Relaxed structures from a DFT study of an O vacancy near the interface of amorphous Al2O3 on amorphous InGa3Zn2O8

They can include metastable forms and reference structures, such as a clean host or a free molecule. Learned potentials proposed many of the starting structures, and made any amorphous part.

A periodic cell (Al104Ga60In20O315Zn40, charge +2), relaxed in HSE06:
539
Lattice="11 11 0 -11 11 0 0 0 25.3497" pbc="T T T"
Ga -2.664 3.904 0.181
O 7.941 9.177 0.22
Ga -2.63 14.915 0.206
O -3.1 9.375 0.251
O 0.267 9.866 0.302
O 0.298 20.848 0.287
In 2.504 3.88 0.412
In 2.546 14.923 0.445
Zn -7.532 11.664 0.577
O 5.607 7.091 0.658
O -5.398 7.185 0.717
Zn 3.542 11.674 0.685
Zn -3.334 11.366 0.824
Ga -1.399 20.044 0.894
Ga 3.435 7.288 0.979
Ga -1.401 9.057 0.953
Zn 8.12 11.881 0.972
Ga -5.476 16.184 0.992
Ga 5.548 16.239 0.984
Ga 3.469 18.341 1.001
O -2.049 16.457 1.12
O -2.04 5.357 1.241
O 3.667 5.42 1.157
O 1.516 7.697 1.182
O -5.228 14.177 1.223
O 5.742 14.224 1.218
O 3.69 16.478 1.169
In -0.005 17.15 1.232
O 1.54 18.674 1.194
In -0.025 6.165 1.263
O -2.02 2.723 1.547
O -8.036 13.255 1.643
O -2.045 13.819 1.579
Zn -0.038 2.835 1.678
O -7.726 10.096 1.673
O 3.279 10.105 1.74
O 2.938 13.299 1.672
Zn -0.084 13.845 1.651
O 0.395 0.956 1.76
O 0.343 11.964 1.755
Zn -9.569 9.69 1.908
Zn 1.442 9.654 1.904
O 9.072 10.54 2.121
O 6.484 11.462 2.086
O -1.998 10.525 2.182
O -4.687 11.335 2.218
O -1.126 7.762 2.339
O 0.754 15.447 2.319
O -1.099 18.763 2.312
O 0.725 4.451 2.358
Ga -4.977 13.069 2.63
Ga 6.031 13.119 2.622
O 3.95 7.794 2.73
O -5.001 5.531 2.817
Zn -2.71 6.395 2.797
O -7.055 7.839 2.771
O -5.005 16.497 2.804
Zn -2.678 17.404 2.751
O -3.746 8 3.091
O 7.26 7.988 3.065
Zn -2.283 3.666 3.222
Ga 10.348 11.348 3.194
Ga -0.686 11.365 3.175
Ga 5.631 7.281 3.316
In 7.301 10.009 3.341
Zn -2.335 14.645 3.267
Ga -5.379 7.301 3.366
Ga -7.141 9.845 3.401
Ga 3.846 9.869 3.446
Ga -8.174 12.992 3.434
In -3.706 9.997 3.513
Ga 2.814 13.012 3.461
O 0.383 9.809 3.609
O 0.402 20.803 3.615
O 0.96 6.717 3.882
O -3.726 13.426 3.943
O -6.359 13.524 3.862
O 4.645 13.531 3.861
O 7.296 13.494 3.92
Zn -6.224 15.56 3.919
Zn 4.78 15.579 3.923
O 0.955 17.7 3.873
Ga -0.283 19.047 3.95
Ga -0.289 8.055 3.981
Ga 1.272 4.808 4.083
O -8.129 11.316 4.08
O 2.858 11.347 4.129
Ga 1.259 15.801 4.068
O -0.977 1.841 4.273
O -2.272 5.212 4.298
Zn 2.817 7.13 4.274
O 5.447 9.77 4.314
O -1 12.829 4.292
O -2.305 16.218 4.284
Zn 2.797 18.12 4.309
O -5.59 9.725 4.376
O 1.783 2.944 4.563
O 1.751 13.951 4.574
O 3.111 5.212 4.671
O 3.1 16.2 4.662
O 8.629 10.675 4.879
O -8.039 8.894 5.019
O 2.992 8.907 4.996
O -2.363 10.66 4.977
O 5.175 7.224 5.136
Zn -9.359 10.322 5.13
Zn 1.619 10.307 5.129
O -5.847 7.203 5.179
Ga -2.7 12.506 5.222
Ga 8.296 12.518 5.173
Ga -5.529 13.435 5.57
Ga 5.462 13.447 5.571
O -5.1 15.238 5.622
O 5.901 15.25 5.633
O -0.977 19.008 5.612
O -0.956 8.009 5.659
O 0.539 4.691 5.823
O 0.514 15.696 5.811
Zn -0.305 2.912 5.87
Ga 4.667 8.861 5.929
Zn -0.319 13.916 5.875
Ga -6.399 8.836 5.968
O -4.367 12.13 6.112
O 6.644 12.156 6.089
In -3.183 4.957 6.181
In -3.196 15.97 6.19
Zn 4.811 5.865 6.395
Zn 4.811 16.845 6.446
O -2.252 2.848 6.48
In 2.449 3.853 6.515
O -2.261 13.845 6.505
In 2.423 14.873 6.518
Zn -0.239 6.319 6.614
In 9.089 9.566 6.644
Zn -0.258 17.335 6.585
In -1.881 9.56 6.73
O 0.608 10.28 6.716
O -6.963 13.418 6.742
O 4.024 13.443 6.731
O 0.607 21.315 6.698
O 4.554 10.446 6.949
O -6.466 10.421 6.994
O 7.077 9.169 7.182
O -3.901 9.161 7.253
O 0.96 2.486 7.449
Ga -4.696 10.8 7.387
Ga 6.321 10.826 7.374
O -1.82 5.706 7.455
O 1.32 7.051 7.539
O 0.944 13.477 7.451
O -1.818 16.711 7.457
O 1.32 18.078 7.459
O -4.681 17.001 7.631
O 3.645 5.078 7.72
O -4.684 5.983 7.679
O 4.241 8.049 7.738
Zn 1.503 11.619 7.745
O 3.601 16.086 7.739
O -6.778 8.029 7.787
Ga 0.864 8.751 7.819
Zn -9.493 11.625 7.762
Ga 0.857 19.769 7.772
O -2.142 11.257 8.101
O 8.823 11.254 8.052
Ga 4.429 12.927 8.438
O -0.906 19.842 8.407
O -0.879 8.874 8.511
Ga -6.562 12.906 8.454
In -2.965 13.207 8.494
In 8.038 13.233 8.456
Ga 3.878 9.78 8.62
Zn 2.925 6.711 8.678
In 6.181 7.818 8.742
Ga -7.143 9.762 8.669
O -4.881 12.15 8.701
O 6.12 12.188 8.675
Zn 2.859 17.698 8.677
In -4.823 7.807 8.788
O -8.964 9.489 8.944
O 2.075 9.482 8.94
O -7.857 11.721 8.893
O 3.148 11.722 8.856
Ga -5.555 15.826 8.92
Ga 5.475 15.82 8.983
O -3.859 3.983 9.135
O -3.885 14.981 9.062
Ga 0.373 2.762 9.218
Zn -2.216 5.157 9.238
Ga 0.363 13.725 9.225
Zn -2.225 16.113 9.225
O -1.352 3.224 9.507
O -1.354 14.21 9.543
O -5.529 9.682 9.641
O 5.499 9.717 9.584
O 0.249 0.884 9.686
Ga 9.58 10.959 9.744
O 0.26 11.863 9.715
O -6.51 14.29 9.651
O 4.484 14.294 9.653
O 1.621 3.97 9.832
Ga -1.407 10.941 9.806
Ga -1.512 18.885 9.839
O 4.852 6.303 9.92
O 1.605 14.933 9.852
O -3.227 18.288 9.943
O -6.108 6.285 9.987
O -3.205 7.285 9.982
Ga -1.497 7.923 9.953
O -0.873 6.26 10.335
Zn 1.945 11.03 10.342
O -0.912 17.236 10.319
Zn -9.092 11.049 10.36
Zn 6.289 11.265 10.544
O 8.217 12.023 10.549
Zn -4.713 11.236 10.566
O -2.786 12.014 10.582
O 2.153 17.883 10.631
O 2.245 6.924 10.721
Ga 3.085 3.354 10.821
Ga 3.083 14.338 10.837
O -1.229 20.468 10.901
O -1.23 9.484 11.025
In 0.791 5.451 11.17
In 0.728 16.383 11.161
O -8.038 9.827 11.37
O 3.003 9.815 11.357
O 2.449 12.737 11.515
O -8.562 12.774 11.545
In -1.883 2.64 11.623
Ga 4.32 6.427 11.699
In -1.855 13.605 11.682
Zn -3.252 17.309 11.715
Zn -3.213 6.332 11.762
Ga 4.402 17.357 11.764
Ga 2.197 19.281 11.858
O -0.04 3.6 11.958
O 3.531 4.687 12.027
Ga 2.196 8.338 11.973
O -5.681 12.026 12.069
O 5.333 12.047 12.062
O -0.024 14.527 12.057
O -2.828 15.467 12.142
O 3.563 15.647 12.058
O -2.816 4.48 12.169
O -4.968 6.922 12.444
O 5.993 6.938 12.378
Zn -7.34 11.184 12.545
Zn 3.69 11.18 12.528
Ga -1.185 20.067 12.716
O -0.708 1.199 12.823
Ga 1.083 1.592 12.832
Ga 1.075 12.519 12.791
Ga -1.172 9.118 12.883
O -0.707 12.068 12.857
O -2.559 18.852 12.92
O 0.606 19.316 12.919
O 3.48 7.498 13.037
O -2.532 7.858 12.995
O 0.61 8.345 13.026
O 3.45 18.455 12.993
O 0.62 5.674 13.297
O 0.719 16.613 13.254
Ga -4.801 12.862 13.403
Ga 6.173 12.881 13.423
Ga 6.682 8.26 13.5
O 1.985 11.052 13.518
Ga -4.292 8.25 13.566
O -9.056 11.105 13.552
O -2.963 13.121 13.617
O 8.014 13.143 13.627
Al 0.031 4.086 13.667
Zn 4.15 4.221 13.745
O -5.001 14.668 13.736
O 5.967 14.684 13.727
O -4.463 10.035 13.829
O 6.545 10.05 13.787
Al 0.16 15.047 13.811
Al -3.161 15.094 13.834
Zn 4.085 15.152 13.809
Al -3.197 4.106 13.851
O 1.374 13.774 14.045
O 1.267 2.903 14.08
O 9.687 10.078 14.248
Al 0.739 18.047 14.188
Al 0.699 7.073 14.306
O -1.303 10.037 14.478
Ga 9.428 12.015 14.54
O -1.46 4.061 14.607
Ga -1.548 11.962 14.599
O -1.45 15.028 14.583
O -3.522 5.619 14.819
Al -7.29 7.496 14.818
O -3.466 16.609 14.817
Al 3.749 7.519 14.859
O 4.244 5.741 15.046
O -5.272 7.621 15.124
O 5.842 7.638 15.12
O -7.693 9.287 15.128
O 3.426 9.322 15.116
O -5.474 12.377 15.104
O 5.534 12.371 15.141
O 4.166 16.712 15.077
Al -9.027 10.491 15.175
Al 2.054 10.479 15.151
O -0.676 18.311 15.162
O 2.099 6.8 15.289
Al 6.501 10.854 15.319
O 2.057 17.818 15.288
O -0.677 7.299 15.354
Al -4.538 10.86 15.351
O 3.323 3.466 15.474
O 3.289 14.45 15.573
Al -5.082 16.836 15.64
Al -1.069 20.024 15.644
Al -5.142 5.795 15.651
Al -2.245 6.521 15.749
Al -2.185 17.52 15.705
Al 1.458 2.547 15.839
Al 1.519 13.514 15.821
O 0.802 15.304 15.83
O -0.45 1.936 15.9
Al 2.593 5.147 15.886
O -2.94 11.43 15.913
O 8.116 11.374 15.901
Al 2.48 16.141 15.895
Al -1.032 9.008 15.975
O 0.723 9.65 16.025
O -0.414 12.932 15.959
O -2.741 8.24 16.121
O -8.71 11.98 16.053
O 2.344 11.959 16.058
Al -6.137 13.772 16.092
O -2.635 19.261 16.109
O 0.562 20.712 16.062
O 0.895 4.302 16.164
Al 4.817 13.706 16.191
Al -1.143 3.605 16.393
Al -1.049 14.661 16.365
O -5.297 9.82 16.547
O 5.817 9.819 16.549
O 5.834 15.141 16.519
O -5.094 15.174 16.498
Al -4.423 8.225 16.748
Al 4.147 9.377 16.75
Al 6.692 8.253 16.764
Al -6.965 9.348 16.758
O -1.977 5.207 16.942
O -1.844 16.277 16.946
O -2.85 2.889 16.953
O 4.119 7.662 17.005
O -2.749 13.953 16.998
O -6.945 7.645 17.077
O -4.285 6.389 17.192
O -4.177 17.416 17.187
Al -3.55 15.502 17.336
Al -3.63 4.435 17.375
Al 8.061 12.226 17.47
Al -2.924 12.276 17.461
O 2.718 5.34 17.627
O -8.158 10.18 17.649
O -6.576 12.991 17.567
Al 1.228 9.628 17.743
O 2.978 10.201 17.651
O 4.415 12.935 17.685
O 2.466 16.325 17.664
O 1.624 2.54 17.829
O 1.644 13.575 17.773
Al 1.064 20.609 17.788
Al 2.789 12.023 17.92
Al -8.191 12.063 17.864
Al 2.953 7.01 18.148
O -0.748 9.144 18.081
O -0.616 3.513 18.215
Al 1.239 4.404 18.188
O 1.483 7.979 18.24
O -0.482 14.617 18.241
Al 2.881 17.975 18.178
O 1.389 18.898 18.196
O -4.35 11.645 18.31
O 6.671 11.61 18.366
O -0.666 20.172 18.448
Al 0.013 1.888 18.535
O -4.168 8.539 18.488
O 7.011 8.553 18.505
O 0.991 11.21 18.543
O -1.543 11.863 18.484
O 9.466 11.895 18.514
Al 0.032 12.812 18.465
Al 1.296 15.265 18.543
O 0.18 5.784 18.562
O -10.035 11.223 18.654
Al -3.693 6.841 18.94
Al -1.453 5.101 18.971
Al -0.175 7.474 18.955
Al -3.614 17.849 18.97
O -3.404 4.811 19.097
O -1.946 6.907 19.107
Al -5.722 12.622 19.093
O -3.373 15.83 19.075
Al -1.471 16.017 19.131
Al 5.253 12.546 19.231
O -1.838 17.839 19.22
Al -0.137 18.519 19.156
Al -1.464 10.279 19.331
Al -4.562 10.074 19.37
Al 9.559 10.399 19.447
O 0.319 16.706 19.442
Al 6.506 10.062 19.454
O 4.83 9.372 19.629
O -7.406 11.998 19.559
O -6.281 9.429 19.737
O 3.498 11.931 19.689
O 3.576 6.833 19.769
O 3.493 17.784 19.809
O 1.945 4.316 20.008
O -4.996 6.443 20.088
O 6.063 6.448 20.098
O -4.925 13.933 20.091
O 6.076 13.92 20.131
O 2.141 15.01 20.12
O -2.968 10.073 20.207
O 0.561 12.877 20.188
O 0.513 1.992 20.33
O 8.099 10.125 20.318
Al 1.085 11.131 20.424
Al -9.972 11.344 20.404
Al -4.827 15.711 20.514
Al 6.26 15.708 20.542
Al 4.992 7.847 20.624
Al -6.034 7.852 20.641
O 2.201 9.738 20.582
O -5.184 11.503 20.585
O -1.103 4.711 20.686
O 0.275 7.529 20.671
Al 3.884 10.456 20.691
O 5.836 11.475 20.652
O 0.514 19.115 20.732
Al 3.018 5.526 20.781
O -0.468 10.332 20.75
Al -6.925 10.752 20.768
O -1.311 15.378 20.78
Al 3.091 16.365 20.763
O 10.56 10.566 20.94
Al 1.411 3.165 21.216
Al 1.501 13.796 21.295
O 4.399 4.548 21.35
O -8.758 10.724 21.415
O 4.507 15.577 21.411
Al 0.14 16.359 21.422
Al 0.133 5.871 21.527
Al 1.831 8.162 21.529
Al -4.408 12.843 21.468
Al 6.671 12.851 21.495
O -4.7 8.581 21.607
O 6.337 8.623 21.554
O 1.834 17.041 21.809
Al 1.92 18.786 21.818
O 1.895 6.281 21.903
O -7.377 8.216 21.915
O 3.69 8.214 21.879
Al -3.301 9.509 21.869
Al -0.28 20.141 21.942
O -3.713 4.909 22.044
Al 7.668 9.582 21.958
O -2.729 13.185 22.017
O 8.341 13.355 22.01
O -3.813 15.78 22.03
Al -2.025 4.259 22.17
O 1.132 11.457 22.216
O -8.28 13.354 22.189
Al -2.254 14.927 22.158
O 2.872 13.36 22.315
O 0.563 4.041 22.428
O 0.571 14.814 22.37
O 4.04 10.856 22.503
Al -0.266 10.168 22.561
O -6.71 10.988 22.573
Al -6.841 14.351 22.65
O -0.873 17.196 22.558
O -1.852 19.814 22.609
O -1.144 6.061 22.741
O -1.795 9.028 22.67
Al 4.254 14.378 22.689
O -5.324 13.454 22.837
O -3.782 10.974 22.902
O 7.213 11.07 22.94
Al -8.297 11.667 22.881
O 5.729 13.462 22.862
O 0.927 8.853 23.039
Al 2.612 11.736 23.069
O 0.998 19.7 23.075
O 5.047 6.355 23.346
O -5.916 6.43 23.352
Al -4.416 16.68 23.444
Al -4.35 5.801 23.452
Al 4.301 7.896 23.479
Al -6.65 7.958 23.515
Al -2.518 12.162 23.483
Al 8.473 12.399 23.529
Al -1.668 7.481 23.552
Al 5.482 10.774 23.6
Al -1.671 18.287 23.588
Al -5.404 10.8 23.702
O -0.959 11.4 23.842
O -1.693 14.898 23.885
O -1.636 3.834 23.951
Al 0.09 14.904 24.039
O -3.343 17.956 24.013
Al 0.123 3.987 24.098
O -3.337 7.138 24.052
O 5.51 9.084 24.145
O -5.503 9.137 24.231
O 9.847 11.741 24.331
O -8.981 11.471 24.439
O -6.937 14.462 24.397
O 4.113 14.541 24.432
O 2.969 7.997 24.632
O 2.983 19.008 24.632
O 2.114 11.496 24.696
Al 1.133 8.369 24.786
O -3.398 12.856 24.849
Al -5.255 13.614 24.786
Al 5.708 13.59 24.798
O -4.343 15.486 24.808
Al 1.138 19.369 24.848
O -4.309 4.675 24.86
O 5.067 11.895 24.877
O 7.498 13.094 24.855
O 0.974 5.2 25.023
O -0.655 7.684 24.991
O -5.838 11.897 24.986
O 0.978 16.081 24.982
O -0.608 18.617 24.968
O 0.677 2.636 25.11
Al 6.699 8.108 25.069
Al -4.304 8.19 25.133
O 0.447 13.525 25.05
Al 0.385 0.744 25.222
Al 0.423 11.706 25.238
